Relaxed point defects in In4GeS4 (Pa-3)

Each is one defect in a periodic cell, named by the atoms that it adds and removes. Nearby atoms may have rearranged, and its site needn't be the most stable one. Unless it was free, the lattice is the bulk crystal's, which may come from another functional.

One interstitial H atom (Ge8HIn32S32, charge +1), loosely relaxed in r2SCAN:
73
Lattice="12.3044 0 0 0 12.3044 0 0 0 12.3044" pbc="T T T"
In 11.563 2.791 0.421
In 6.886 8.959 0.386
In 8.95 5.742 0.711
In 9.525 11.888 0.718
S 9.181 2.104 0.924
S 11.372 5.226 0.932
S 9.257 8.255 0.918
S 7.092 11.38 0.91
Ge 1.236 1.259 1.24
Ge 4.877 7.466 1.184
S 5.212 3.084 2.105
S 0.928 9.199 2.082
In 5.786 5.48 2.624
In 2.752 2.77 2.746
In 3.374 8.931 2.743
In 0.419 11.583 2.768
S 4.059 11.376 3.028
S 2.109 5.23 3.062
S 8.249 5.232 3.112
S 10.202 11.374 3.102
In 6.576 11.553 3.339
In 8.91 2.768 3.371
In 11.877 5.432 3.359
In 9.542 8.924 3.371
S 7.08 9.174 4.041
S 11.356 3.056 4.051
Ge 7.453 1.201 4.873
Ge 11.064 7.42 4.878
S 5.125 5.134 5.116
S 3.063 2.127 5.206
S 3.125 8.262 5.208
S 0.934 11.39 5.202
In 3.362 11.893 5.404
In 2.632 5.8 5.457
In 0.723 8.964 5.719
In 5.459 2.636 5.781
H 5.953 5.967 5.946
In 6.853 9.566 6.544
In 11.535 3.364 6.569
In 9.543 6.566 6.848
In 8.941 0.406 6.887
S 11.363 0.934 7.085
S 9.152 4.065 7.078
S 7.068 7.091 7.066
S 9.245 10.187 7.074
Ge 1.191 4.889 7.443
Ge 4.877 11.083 7.397
S 5.217 3.134 8.243
S 0.924 9.272 8.235
In 5.723 0.735 8.949
In 2.752 3.391 8.91
In 0.392 6.901 8.934
In 3.375 9.56 8.905
S 2.089 0.948 9.182
S 4.045 7.1 9.153
S 10.173 7.092 9.237
S 8.236 0.941 9.257
In 11.87 0.746 9.521
In 8.908 3.394 9.54
In 6.547 6.871 9.54
In 9.539 9.552 9.534
S 11.358 3.129 10.205
S 7.078 9.26 10.167
Ge 11.052 11.066 11.042
Ge 7.398 4.9 11.059
S 5.202 0.954 11.373
S 3.035 4.076 11.355
S 0.918 7.104 11.356
S 3.108 10.225 11.356
In 3.346 6.591 11.535
In 2.768 0.44 11.566
In 5.412 3.38 11.873
In 0.726 9.538 11.864

One interstitial H atom (Ge8HIn32S32, charge -1), loosely relaxed in r2SCAN:
73
Lattice="12.3044 0 0 0 12.3044 0 0 0 12.3044" pbc="T T T"
In 11.605 2.859 0.529
In 6.882 8.967 0.457
H 2.602 4.525 0.839
In 8.965 5.753 0.85
In 9.531 11.921 0.767
S 7.095 11.412 0.949
S 9.224 2.134 0.999
S 9.255 8.281 0.977
Ge 1.219 1.172 1.21
S 11.378 5.252 1.155
Ge 4.909 7.408 1.226
S 5.38 2.909 2.044
S 2.363 4.933 2.138
S 0.931 9.165 2.09
In 2.932 2.506 2.651
In 5.61 5.358 2.734
In 3.387 8.899 2.775
In 0.409 11.538 2.784
S 4.051 11.371 3.014
S 10.198 11.39 3.141
S 8.142 5.253 3.182
In 9.496 8.943 3.446
In 6.569 11.648 3.381
In 8.952 2.845 3.451
In 12.254 5.423 3.589
S 11.383 3.066 4.138
S 7.033 9.257 4.067
Ge 7.383 1.332 4.911
Ge 10.988 7.394 4.898
S 3.022 2.084 5.142
S 4.895 5.258 5.114
In 2.362 5.734 5.159
S 3.03 8.251 5.202
S 0.904 11.402 5.224
In 3.345 11.866 5.397
In 5.377 2.877 5.672
In 0.635 8.956 5.74
In 6.832 9.51 6.588
In 11.555 3.416 6.663
In 8.871 0.487 6.918
In 9.488 6.641 6.908
S 11.307 0.964 7.141
S 9.158 4.105 7.146
S 7.025 7.068 7.078
S 9.189 10.264 7.132
Ge 1.238 4.953 7.434
Ge 4.869 11.067 7.379
S 5.202 3.122 8.187
S 0.9 9.245 8.274
In 2.737 3.374 8.82
In 5.703 0.751 8.885
In 3.348 9.557 8.873
In 0.369 6.852 8.997
S 2.054 0.921 9.144
S 4.07 7.125 9.137
S 8.206 0.994 9.309
S 10.153 7.14 9.311
In 6.587 6.903 9.535
In 11.843 0.763 9.562
In 8.927 3.444 9.591
In 9.51 9.595 9.575
S 7.061 9.295 10.232
S 11.366 3.136 10.299
Ge 7.452 4.965 11.119
Ge 11.048 11.078 11.087
S 3.18 4.099 11.209
S 5.174 0.923 11.313
S 3.093 10.198 11.339
S 0.944 7.069 11.416
In 2.74 0.407 11.514
In 3.406 6.656 11.504
In 5.511 3.344 11.836
In 0.713 9.512 11.881

One interstitial H atom (Ge8HIn32S32, atomic moments summing to 0.7 μB), loosely relaxed in r2SCAN:
73
Lattice="12.3044 0 0 0 12.3044 0 0 0 12.3044" pbc="T T T"
In 6.913 8.905 0.449
In 11.603 2.733 0.452
In 9.552 11.846 0.75
In 9.022 5.685 0.769
S 9.217 2.061 0.961
S 11.433 5.173 0.967
S 9.296 8.212 0.95
S 7.123 11.338 0.952
Ge 4.943 7.348 1.238
Ge 1.273 1.203 1.27
S 5.233 3.001 2.103
S 0.946 9.156 2.096
In 2.783 2.718 2.776
In 5.741 5.381 2.796
In 3.411 8.876 2.77
In 0.448 11.532 2.793
S 4.087 11.34 3.045
S 2.12 5.172 3.059
S 8.262 5.173 3.128
S 10.235 11.335 3.132
In 8.934 2.724 3.418
In 11.909 5.383 3.406
In 9.572 8.884 3.405
In 6.603 11.548 3.382
S 11.386 3.004 4.083
S 7.117 9.167 4.064
Ge 7.42 1.213 4.924
Ge 11.086 7.376 4.915
S 3.054 2.057 5.228
S 5.235 5.168 5.229
S 3.138 8.204 5.235
S 0.955 11.333 5.228
In 2.803 5.687 5.438
In 3.389 11.841 5.42
In 5.437 2.738 5.744
In 0.761 8.899 5.734
In 11.569 3.35 6.605
In 6.909 9.513 6.579
In 8.94 0.409 6.913
In 9.552 6.557 6.886
S 11.373 0.915 7.112
S 9.191 4.05 7.094
S 7.115 7.074 7.061
S 9.287 10.192 7.104
Ge 1.257 4.868 7.405
Ge 4.91 11.016 7.398
S 5.22 3.067 8.263
S 0.948 9.233 8.255
In 5.729 0.68 8.931
In 2.763 3.357 8.92
In 0.439 6.85 8.934
In 3.398 9.511 8.912
S 2.097 0.907 9.2
S 4.08 7.062 9.194
S 8.236 0.899 9.291
S 10.224 7.068 9.271
In 11.88 0.716 9.545
In 6.607 6.883 9.476
In 8.902 3.386 9.584
In 9.565 9.526 9.556
S 11.392 3.093 10.248
S 7.114 9.241 10.23
Ge 11.078 11.031 11.069
Ge 7.258 5.027 11.23
S 5.215 0.854 11.37
S 3.05 4.03 11.373
S 0.952 7.056 11.363
S 3.125 10.17 11.369
In 2.776 0.378 11.577
In 3.385 6.553 11.574
In 5.406 3.267 11.878
In 0.744 9.488 11.883
H 6.281 5.99 12.216

One interstitial Zn atom (Ge8In32S32Zn, charge +2), relaxed in r2SCAN:
73
Lattice="12.3044 0 0 0 12.3044 0 0 0 12.3044" pbc="T T T"
In 11.488 2.566 0.431
In 6.971 8.942 0.431
Zn 1.308 5.341 0.551
In 8.863 5.774 0.663
In 9.503 11.824 0.752
S 9.112 2.037 0.943
S 9.355 8.231 0.946
S 7.072 11.363 0.924
S 11.34 5.047 1.008
Ge 1.234 1.146 1.264
Ge 5.006 7.435 1.285
S 5.215 3.029 2.112
S 0.964 9.127 2.103
In 3.431 8.949 2.736
In 2.774 2.642 2.762
In 5.763 5.407 2.782
In 0.414 11.504 2.83
S 2.01 5.144 2.857
S 4.057 11.394 3.023
S 8.289 5.187 3.064
S 10.205 11.332 3.133
In 8.878 2.71 3.402
In 9.532 8.886 3.426
In 6.582 11.564 3.368
In 11.773 5.348 3.503
S 11.342 2.954 4.08
S 7.081 9.181 4.056
Ge 7.372 1.223 4.938
Ge 11.056 7.409 4.96
S 3.007 2.102 5.222
S 5.199 5.205 5.195
S 3.126 8.228 5.18
S 0.944 11.353 5.252
In 2.797 5.749 5.4
In 3.38 11.88 5.416
In 0.754 8.924 5.74
In 5.397 2.773 5.756
In 11.513 3.307 6.591
In 6.902 9.524 6.577
In 8.91 0.396 6.91
In 9.545 6.558 6.931
S 7.12 7.078 7.037
S 11.35 0.892 7.108
S 9.163 4.047 7.113
S 9.289 10.186 7.089
Ge 1.204 4.857 7.335
Ge 4.93 11.085 7.386
S 5.17 3.144 8.282
S 0.943 9.225 8.27
In 5.709 0.753 8.948
In 2.707 3.373 8.888
In 0.413 6.839 8.88
In 3.4 9.578 8.867
S 4.121 7.112 9.044
S 2.077 0.94 9.216
S 8.225 0.908 9.296
S 10.233 7.058 9.328
In 11.863 0.718 9.531
In 6.641 6.892 9.454
In 9.571 9.529 9.537
In 8.894 3.345 9.554
S 7.126 9.247 10.215
S 11.348 3.101 10.252
Ge 7.359 4.894 11.002
Ge 11.042 11.054 11.066
S 1.115 7.132 11.347
S 5.183 0.98 11.382
S 2.961 4.222 11.421
In 3.658 6.794 11.44
S 3.135 10.186 11.352
In 2.78 0.391 11.582
In 5.399 3.385 11.929
In 0.738 9.598 11.936

One interstitial Zn atom (Ge8In32S32Zn), loosely relaxed in r2SCAN:
73
Lattice="12.3044 0 0 0 12.3044 0 0 0 12.3044" pbc="T T T"
In 11.641 2.807 0.532
In 6.931 8.943 0.516
In 9.553 11.899 0.786
In 8.943 5.767 0.897
S 9.222 2.129 0.978
S 11.397 5.247 0.993
S 9.328 8.286 0.992
S 7.121 11.382 0.991
Ge 1.279 1.227 1.288
Ge 4.951 7.392 1.308
S 0.995 9.208 2.124
S 5.237 3.049 2.181
In 2.763 2.778 2.753
In 3.441 8.907 2.808
In 0.477 11.583 2.844
In 5.771 5.43 2.868
S 2.171 5.239 3.104
S 4.126 11.349 3.107
S 10.26 11.425 3.168
S 8.284 5.276 3.272
In 11.953 5.431 3.409
In 9.638 8.966 3.426
In 6.646 11.546 3.427
In 9.018 2.859 3.579
S 11.555 2.966 3.93
S 7.176 9.175 4.114
Ge 7.449 1.238 4.93
Ge 11.158 7.453 4.901
S 2.971 2.062 5.187
S 5.28 5.159 5.318
S 3.205 8.232 5.269
S 0.972 11.36 5.278
In 2.86 5.714 5.502
In 3.401 11.86 5.477
In 5.352 2.68 5.614
In 0.824 8.926 5.761
In 11.725 3.339 6.483
S 9.383 4.133 6.459
In 6.943 9.545 6.626
In 9.595 6.62 6.803
In 8.946 0.524 6.981
S 11.384 0.958 7.148
S 7.159 7.124 7.193
S 9.285 10.299 7.187
Ge 1.272 4.923 7.44
Ge 4.929 11.01 7.451
S 4.903 2.839 8.158
In 7.398 4.063 8.257
S 0.992 9.241 8.283
In 2.588 3.367 9.049
In 0.417 6.879 8.967
In 3.443 9.476 8.955
In 5.701 0.623 9.054
S 10.212 7.056 9.239
S 2.017 0.911 9.283
S 8.175 1.17 9.309
S 4.157 7.042 9.272
In 11.815 0.741 9.604
In 9.582 9.516 9.596
In 6.684 6.911 9.675
S 11.286 3.099 10.324
S 7.131 9.305 10.3
Zn 9.023 3.022 10.59
Ge 11.065 11.039 11.116
Ge 7.501 4.865 11.195
S 0.968 7.099 11.393
S 3.165 10.191 11.402
S 5.206 0.971 11.457
S 3.019 4.064 11.467
In 2.79 0.396 11.63
In 3.397 6.582 11.637
In 0.774 9.534 11.91
In 5.424 3.424 11.964

One interstitial Zn atom (Ge8In32S32Zn, charge +1, atomic moments summing to 0.7 μB), relaxed in r2SCAN:
73
Lattice="12.3044 0 0 0 12.3044 0 0 0 12.3044" pbc="T T T"
In 11.494 2.582 0.438
In 6.965 8.94 0.431
Zn 1.314 5.309 0.537
In 8.871 5.769 0.67
In 9.505 11.823 0.756
S 9.114 2.037 0.942
S 9.35 8.245 0.95
S 7.071 11.365 0.925
S 11.336 5.06 0.997
Ge 1.239 1.154 1.263
Ge 5.004 7.427 1.283
S 5.208 3.029 2.123
S 0.967 9.135 2.108
In 3.438 8.949 2.739
In 2.763 2.665 2.766
S 2.019 5.162 2.843
In 5.762 5.408 2.799
In 0.416 11.513 2.829
S 4.057 11.401 3.014
S 8.284 5.189 3.083
S 10.21 11.334 3.137
In 8.88 2.716 3.401
In 9.537 8.885 3.428
In 6.58 11.567 3.368
In 11.8 5.344 3.493
S 7.078 9.181 4.048
S 11.342 2.954 4.077
Ge 7.371 1.227 4.932
Ge 11.071 7.401 4.953
S 3.009 2.098 5.224
S 5.207 5.216 5.208
S 3.157 8.262 5.186
S 0.938 11.354 5.252
In 2.774 5.754 5.361
In 3.377 11.874 5.414
In 5.403 2.784 5.742
In 0.772 8.918 5.74
In 11.529 3.327 6.597
In 6.895 9.53 6.571
In 8.909 0.398 6.906
In 9.549 6.552 6.922
S 7.124 7.088 7.032
S 11.343 0.903 7.109
S 9.159 4.043 7.106
S 9.285 10.185 7.092
Ge 1.228 4.864 7.343
Ge 4.927 11.087 7.391
S 5.192 3.132 8.262
S 0.936 9.217 8.268
In 2.713 3.355 8.89
In 0.402 6.818 8.9
In 3.388 9.579 8.868
In 5.711 0.753 8.953
S 4.115 7.117 9.055
S 2.077 0.896 9.211
S 8.23 0.909 9.294
S 10.207 7.065 9.324
In 11.868 0.714 9.529
In 6.64 6.885 9.45
In 9.564 9.533 9.544
In 8.886 3.355 9.557
S 7.115 9.25 10.214
S 11.344 3.092 10.256
Ge 7.349 4.896 11.017
Ge 11.044 11.055 11.069
S 5.177 0.969 11.389
S 2.966 4.21 11.401
In 3.639 6.773 11.45
S 1.101 7.132 11.357
S 3.142 10.171 11.362
In 2.776 0.377 11.58
In 5.382 3.384 11.929
In 0.74 9.59 11.934

One interstitial N atom (Ge8In32NS32, charge -3), loosely relaxed in r2SCAN:
73
Lattice="12.3044 0 0 0 12.3044 0 0 0 12.3044" pbc="T T T"
In 6 3.358 0.108
In 11.499 2.713 0.423
In 6.844 8.842 0.4
In 8.779 5.554 0.609
In 9.576 11.729 0.695
S 9.21 1.872 0.846
S 11.232 5.146 0.934
S 7.123 11.273 0.878
S 9.188 8.073 0.955
Ge 1.165 1.192 1.236
Ge 4.929 7.281 1.302
N 7.467 4.217 1.667
S 1.016 9.137 2.031
S 4.933 2.866 2.335
In 3.476 8.903 2.737
In 0.391 11.48 2.73
In 2.539 2.727 2.813
In 6.1 5.417 2.841
S 1.956 5.192 3.028
S 4.091 11.369 3.035
S 10.214 11.182 3.066
In 8.573 3.19 3.217
In 6.633 11.656 3.297
In 11.718 5.412 3.373
In 9.479 8.683 3.397
S 11.196 3.037 3.994
S 8.459 5.738 4.02
S 7.062 9.272 4.042
Ge 7.424 1.373 4.789
Ge 11.163 7.43 4.948
S 5.174 5.157 5.193
S 3.203 8.222 5.193
S 0.957 11.343 5.164
S 2.883 2.068 5.29
In 2.766 5.692 5.356
In 3.38 11.892 5.409
In 5.313 2.718 5.636
In 0.84 8.925 5.716
In 11.604 3.364 6.477
In 9.335 6.447 6.54
In 6.88 9.644 6.545
In 8.937 0.53 6.792
S 6.985 7.21 6.99
S 9.26 10.3 7.032
S 11.397 0.938 7.081
S 9.218 3.967 7.067
Ge 1.27 4.887 7.379
Ge 4.907 11.143 7.432
S 5.188 3.124 8.157
S 0.99 9.278 8.238
In 0.374 6.881 8.863
In 3.431 9.581 8.934
In 5.734 0.823 8.989
In 2.79 3.461 9
S 10.171 7.076 9.044
S 8.266 0.94 9.205
S 2.12 0.978 9.248
S 4.028 7.128 9.229
In 6.551 6.919 9.39
In 9.574 9.489 9.444
In 11.9 0.719 9.526
In 8.949 3.395 9.504
S 11.392 3.098 10.2
S 7.121 9.256 10.186
Ge 7.371 4.945 10.811
Ge 11.089 10.971 10.99
S 0.941 7.063 11.309
S 5.293 1.022 11.422
S 3.181 3.997 11.408
S 3.16 10.281 11.369
In 2.868 0.541 11.637
In 3.381 6.459 11.615
In 0.801 9.497 11.818

One interstitial N atom (Ge8In32NS32, charge -1), loosely relaxed in r2SCAN:
73
Lattice="12.3044 0 0 0 12.3044 0 0 0 12.3044" pbc="T T T"
N 6.22 4.672 0.008
In 11.593 2.765 0.447
In 6.89 8.926 0.441
In 9.249 5.872 0.695
In 9.543 11.868 0.769
S 9.214 2.086 0.946
S 11.601 5.201 1.002
S 9.347 8.383 0.982
S 7.11 11.381 0.959
Ge 1.23 1.211 1.286
Ge 4.918 7.374 1.307
S 0.953 9.15 2.104
In 5.937 5.122 2.221
S 5.057 2.699 2.269
In 3.432 8.924 2.772
In 0.428 11.524 2.786
In 2.641 2.688 2.938
S 8.35 5.222 3.017
S 2.111 5.165 3.104
S 4.059 11.386 3.073
S 10.223 11.409 3.17
In 8.94 2.78 3.394
In 9.556 8.962 3.446
In 6.582 11.629 3.38
In 11.922 5.403 3.458
S 11.387 3.018 4.103
S 7.101 9.242 4.066
Ge 7.4 1.29 4.924
S 5.336 5.161 4.945
Ge 11.06 7.406 4.924
S 3.151 8.246 5.236
S 0.938 11.331 5.224
S 2.988 2.063 5.385
In 2.975 5.713 5.415
In 3.366 11.851 5.463
In 5.406 2.832 5.72
In 0.765 8.895 5.736
In 11.607 3.394 6.622
In 6.908 9.545 6.574
In 8.935 0.467 6.894
In 9.519 6.587 6.889
S 7.085 7.109 7.048
S 11.373 0.952 7.115
S 9.227 4.078 7.146
S 9.286 10.243 7.093
Ge 1.327 4.922 7.354
Ge 4.907 11.024 7.416
S 0.975 9.26 8.248
S 5.205 3.134 8.283
In 5.714 0.743 8.881
In 2.727 3.364 8.918
In 0.467 6.872 8.911
In 3.427 9.482 8.936
S 2.074 0.903 9.19
S 4.137 7.047 9.211
S 8.22 0.946 9.278
S 10.24 7.128 9.257
In 11.863 0.731 9.55
In 6.681 6.976 9.511
In 9.563 9.588 9.549
In 8.874 3.407 9.629
S 11.368 3.104 10.243
S 7.119 9.378 10.224
Ge 11.083 11.051 11.092
Ge 7.573 5.139 11.164
S 5.156 0.75 11.319
S 1.005 7.048 11.324
S 2.79 3.998 11.38
S 3.088 10.156 11.379
In 2.699 0.334 11.574
In 3.482 6.483 11.602
In 0.717 9.442 11.883
In 5.008 3.045 12.073

One interstitial N atom (Ge8In32NS32, charge +1), loosely relaxed in r2SCAN:
73
Lattice="12.3044 0 0 0 12.3044 0 0 0 12.3044" pbc="T T T"
In 6.846 8.856 0.423
In 11.563 2.729 0.483
In 9.534 11.84 0.705
S 11.18 5.165 0.897
S 9.151 7.994 0.922
S 7.112 11.291 0.892
S 9.175 2.054 0.986
In 8.706 5.463 0.997
Ge 1.27 1.24 1.309
Ge 4.87 7.414 1.334
S 0.939 9.166 2.116
S 5.187 3.017 2.355
In 3.383 8.948 2.819
In 0.421 11.54 2.793
In 2.686 2.754 2.908
In 5.655 5.463 2.926
S 2.058 5.219 3.071
S 10.206 11.287 3.076
S 4.048 11.407 3.057
In 11.835 5.416 3.323
In 9.505 8.839 3.337
In 6.574 11.584 3.311
S 8.17 5.107 3.368
In 8.952 2.654 3.485
S 11.426 3.001 4.021
S 7.067 9.215 4.003
Ge 11.052 7.392 4.878
Ge 7.399 1.17 4.956
S 0.94 11.363 5.227
S 5.136 5.21 5.341
S 3.101 8.259 5.267
S 3.042 2.104 5.358
In 2.713 5.753 5.469
In 3.373 11.89 5.451
In 0.705 8.933 5.732
In 5.46 2.782 5.776
In 11.675 3.34 6.534
In 6.912 9.63 6.499
In 8.997 0.342 6.88
S 9.265 4.02 6.948
In 9.534 6.565 6.852
S 7.102 7.173 6.85
S 11.411 0.928 7.12
S 9.323 10.149 7.082
Ge 4.91 11.094 7.436
Ge 1.273 4.883 7.478
S 0.86 9.241 8.269
S 5.361 3.184 8.355
In 3.314 9.616 8.915
In 5.762 0.76 8.996
In 2.871 3.434 8.989
In 0.394 6.847 8.997
S 3.955 7.147 9.19
In 6.433 7.095 9.195
S 8.303 0.835 9.274
S 2.209 0.967 9.26
In 9.136 3.203 9.339
S 10.133 6.997 9.287
In 11.993 0.665 9.536
In 9.548 9.495 9.548
S 11.466 3.046 10.244
S 7.078 9.285 10.198
Ge 7.468 4.971 10.288
Ge 11.089 11.002 11.048
S 3.24 4.106 11.433
S 0.939 7.049 11.425
S 3.129 10.24 11.386
S 5.319 1.012 11.455
In 3.396 6.625 11.629
In 2.869 0.465 11.66
In 0.759 9.496 11.911
N 7.026 4.897 12.064
In 5.517 3.365 12.241

One interstitial N atom (Ge8In32NS32, charge +3), loosely relaxed in r2SCAN:
73
Lattice="12.3044 0 0 0 12.3044 0 0 0 12.3044" pbc="T T T"
N 11.071 0.368 0.016
In 6.95 8.9 0.429
Ge 0.591 12.259 0.547
In 9.057 5.783 0.66
S 11.415 4.91 0.794
S 9.368 8.297 0.922
S 7.124 11.343 0.934
S 8.617 2.247 1.129
Ge 4.936 7.43 1.229
In 9.386 12.171 1.31
S 5.422 3.091 2.049
S 1.02 8.833 2.178
In 5.964 5.533 2.69
In 3.495 8.863 2.861
In 0.373 11.126 2.928
S 3.996 11.378 3.003
S 2.061 5.422 3.08
S 8.409 5.426 3.153
In 11.823 5.389 3.257
In 9.466 8.814 3.436
S 10.212 11.287 3.439
In 6.494 11.58 3.364
In 3.449 3.437 3.451
In 8.868 2.961 3.598
S 11.375 3.03 3.959
S 7.043 9.21 4.089
Ge 7.414 1.221 4.922
Ge 11.091 7.373 4.894
S 5.011 4.996 5.014
S 0.997 11.353 5.271
S 3.075 2.029 5.419
S 3.214 8.37 5.355
In 3.454 11.793 5.427
In 2.687 5.952 5.536
In 0.737 8.925 5.821
In 5.515 2.671 5.974
In 11.554 3.463 6.455
In 6.926 9.524 6.626
S 11.342 1.001 6.787
In 8.924 0.384 6.894
S 9.146 4.113 6.929
In 9.5 6.647 6.878
S 7.033 7.062 7.035
S 9.334 10.197 7.198
Ge 1.206 4.945 7.439
Ge 4.963 11.064 7.45
S 0.94 9.294 8.33
S 5.361 3.185 8.401
S 2.261 1.051 8.914
In 2.869 3.553 8.906
In 3.44 9.484 8.884
In 5.782 0.711 9.034
In 0.391 6.907 8.986
In 12.086 0.861 9.095
S 4.058 7.037 9.207
S 8.308 0.943 9.293
In 8.814 3.446 9.34
S 10.182 7.123 9.308
In 6.591 6.892 9.495
In 9.534 9.555 9.661
S 11.34 3.154 9.955
S 7.104 9.293 10.229
Ge 11.329 11.368 10.825
Ge 7.443 4.935 11.032
In 2.765 0.372 11.266
S 3.31 10.189 11.345
S 3.019 4.043 11.399
S 0.906 7.101 11.426
S 5.162 0.95 11.453
In 3.362 6.555 11.599
In 5.428 3.417 11.812
In 0.973 9.496 11.992
In 10.766 2.616 12.277

One interstitial N atom (Ge8In32NS32, charge -2, atomic moments summing to 0.7 μB), loosely relaxed in r2SCAN:
73
Lattice="12.3044 0 0 0 12.3044 0 0 0 12.3044" pbc="T T T"
In 11.497 2.709 0.444
In 6.873 8.875 0.417
In 8.903 5.631 0.644
In 9.566 11.789 0.719
S 9.199 1.932 0.916
S 11.33 5.16 0.935
S 7.116 11.309 0.879
S 9.236 8.129 0.951
Ge 1.191 1.21 1.242
Ge 4.956 7.305 1.29
N 7.805 4.461 2.006
S 1.015 9.151 2.045
S 5.08 3.027 2.1
In 2.69 2.766 2.707
In 3.473 8.898 2.735
In 0.404 11.504 2.746
In 6.074 5.426 2.826
S 1.987 5.198 2.999
S 4.107 11.363 3.005
S 10.22 11.199 3.079
In 6.645 11.632 3.308
In 8.75 3.127 3.375
In 11.739 5.426 3.386
In 9.509 8.703 3.421
S 11.266 3.03 4.023
S 7.076 9.25 4.04
S 8.505 5.773 4.102
Ge 7.436 1.338 4.81
Ge 11.185 7.435 4.966
S 2.981 2.079 5.172
S 5.189 5.156 5.178
S 3.217 8.22 5.191
S 0.971 11.368 5.177
In 2.77 5.694 5.328
In 3.396 11.888 5.369
In 5.377 2.732 5.664
In 0.855 8.944 5.723
In 11.548 3.365 6.529
In 6.885 9.568 6.549
In 9.373 6.456 6.611
In 8.905 0.473 6.825
S 7 7.143 7.049
S 11.355 0.927 7.076
S 9.168 3.966 7.118
S 9.257 10.251 7.059
Ge 1.234 4.906 7.336
Ge 4.897 11.076 7.376
S 5.172 3.094 8.187
S 0.972 9.273 8.248
In 5.695 0.743 8.922
In 2.73 3.399 8.876
In 0.381 6.88 8.868
In 3.417 9.55 8.903
S 10.168 7.053 9.087
S 2.065 0.943 9.193
S 8.215 0.9 9.23
S 4.037 7.103 9.214
In 11.843 0.705 9.518
In 6.563 6.872 9.462
In 9.557 9.478 9.482
In 8.89 3.346 9.552
S 11.347 3.078 10.218
S 7.108 9.234 10.202
Ge 7.365 4.901 10.962
Ge 11.059 10.983 11.016
S 3.028 4.047 11.331
S 0.929 7.063 11.316
S 3.135 10.231 11.347
S 5.196 0.951 11.354
In 2.762 0.451 11.578
In 3.371 6.558 11.603
In 0.762 9.496 11.831
In 5.429 3.386 11.934

One interstitial N atom (Ge8In32NS32, atomic moments summing to 0.7 μB), loosely relaxed in r2SCAN:
73
Lattice="12.3044 0 0 0 12.3044 0 0 0 12.3044" pbc="T T T"
In 11.582 2.757 0.452
In 6.899 8.925 0.466
In 9.275 5.894 0.742
In 9.537 11.867 0.777
S 9.204 2.086 0.951
S 11.609 5.195 1.007
S 9.348 8.389 0.998
S 7.103 11.372 0.966
Ge 1.235 1.211 1.282
Ge 4.912 7.377 1.282
S 0.951 9.147 2.104
S 5.091 2.745 2.226
In 5.891 5.172 2.312
In 3.415 8.901 2.781
In 0.433 11.528 2.79
In 2.657 2.692 2.92
S 8.325 5.213 3.011
S 2.131 5.171 3.091
S 4.064 11.36 3.056
S 10.226 11.414 3.174
In 8.945 2.766 3.398
In 6.58 11.607 3.392
In 11.945 5.398 3.464
In 9.568 8.97 3.47
S 11.395 3.012 4.091
S 7.105 9.217 4.074
Ge 7.402 1.278 4.924
Ge 11.072 7.4 4.928
S 5.339 5.173 4.977
S 3.154 8.238 5.234
S 0.941 11.338 5.227
S 3.02 2.061 5.356
In 2.963 5.706 5.413
In 3.371 11.845 5.444
In 5.428 2.833 5.733
In 0.767 8.903 5.738
In 11.608 3.374 6.605
In 6.899 9.521 6.582
In 8.935 0.438 6.886
In 9.525 6.587 6.891
S 11.368 0.941 7.119
S 9.219 4.069 7.116
S 7.08 7.077 7.09
S 9.275 10.219 7.104
Ge 1.312 4.918 7.346
Ge 4.905 11.02 7.403
S 0.967 9.259 8.25
S 5.208 3.145 8.292
In 5.693 0.742 8.87
In 2.724 3.367 8.898
In 0.454 6.87 8.897
In 3.411 9.505 8.927
S 2.071 0.912 9.203
S 4.115 7.05 9.213
S 8.207 0.937 9.271
S 10.233 7.104 9.262
In 6.626 6.983 9.53
In 11.858 0.744 9.553
In 8.877 3.369 9.551
In 9.584 9.567 9.554
S 11.34 3.123 10.241
S 7.132 9.335 10.246
Ge 7.69 5.131 11.139
Ge 11.073 11.066 11.094
S 5.17 0.777 11.321
S 0.949 7.076 11.324
S 2.809 4.059 11.365
S 3.098 10.152 11.38
In 2.71 0.329 11.58
In 3.391 6.571 11.598
In 0.713 9.48 11.889
In 4.964 3.069 12.048
N 6.333 4.635 12.297

One interstitial N atom (Ge8In32NS32, charge +2, atomic moments summing to 0.7 μB), loosely relaxed in r2SCAN:
73
Lattice="12.3044 0 0 0 12.3044 0 0 0 12.3044" pbc="T T T"
In 11.553 2.719 0.517
In 6.833 8.885 0.46
In 9.528 11.851 0.717
S 11.196 5.167 0.883
S 9.15 8.019 0.905
S 7.105 11.311 0.91
S 9.156 2.063 0.984
In 8.739 5.513 0.977
Ge 1.268 1.231 1.323
Ge 4.874 7.406 1.333
S 0.942 9.16 2.135
S 5.198 3.02 2.342
In 3.383 8.942 2.831
In 0.413 11.537 2.812
In 2.69 2.753 2.912
In 5.645 5.461 2.939
S 2.061 5.22 3.068
S 10.197 11.292 3.087
S 4.041 11.399 3.059
S 8.162 5.109 3.323
In 11.842 5.423 3.315
In 9.509 8.847 3.343
In 6.563 11.584 3.33
In 8.941 2.655 3.48
S 11.418 3.006 4.007
S 7.064 9.204 4.008
Ge 11.072 7.403 4.868
Ge 7.394 1.176 4.963
S 0.923 11.378 5.249
S 5.141 5.216 5.348
S 3.11 8.262 5.275
S 3.052 2.108 5.365
In 2.714 5.758 5.464
In 3.36 11.89 5.451
In 0.714 8.944 5.741
In 5.464 2.789 5.788
In 11.696 3.346 6.503
In 6.903 9.618 6.495
In 8.985 0.313 6.871
S 9.267 4.045 6.93
In 9.566 6.603 6.859
S 7.112 7.148 6.872
S 11.382 0.955 7.147
S 9.317 10.13 7.086
Ge 4.902 11.089 7.429
Ge 1.276 4.891 7.474
S 0.852 9.236 8.281
S 5.376 3.207 8.385
In 3.296 9.63 8.918
In 5.737 0.761 8.99
In 2.865 3.439 8.985
In 0.387 6.842 9.006
In 9.228 3.111 9.24
S 3.944 7.137 9.201
In 6.395 7.19 9.188
S 8.285 0.82 9.284
S 2.221 0.967 9.264
S 10.123 6.994 9.303
In 12.015 0.662 9.547
In 9.576 9.501 9.557
Ge 7.456 4.919 10.164
S 7.096 9.3 10.23
S 11.474 3.06 10.264
Ge 11.092 11.017 11.067
S 3.216 4.116 11.433
S 0.927 7.058 11.432
S 3.128 10.229 11.394
S 5.314 0.989 11.452
In 3.371 6.639 11.647
In 2.859 0.449 11.671
N 7.144 4.728 11.946
In 0.754 9.506 11.932
In 5.453 3.332 12.224
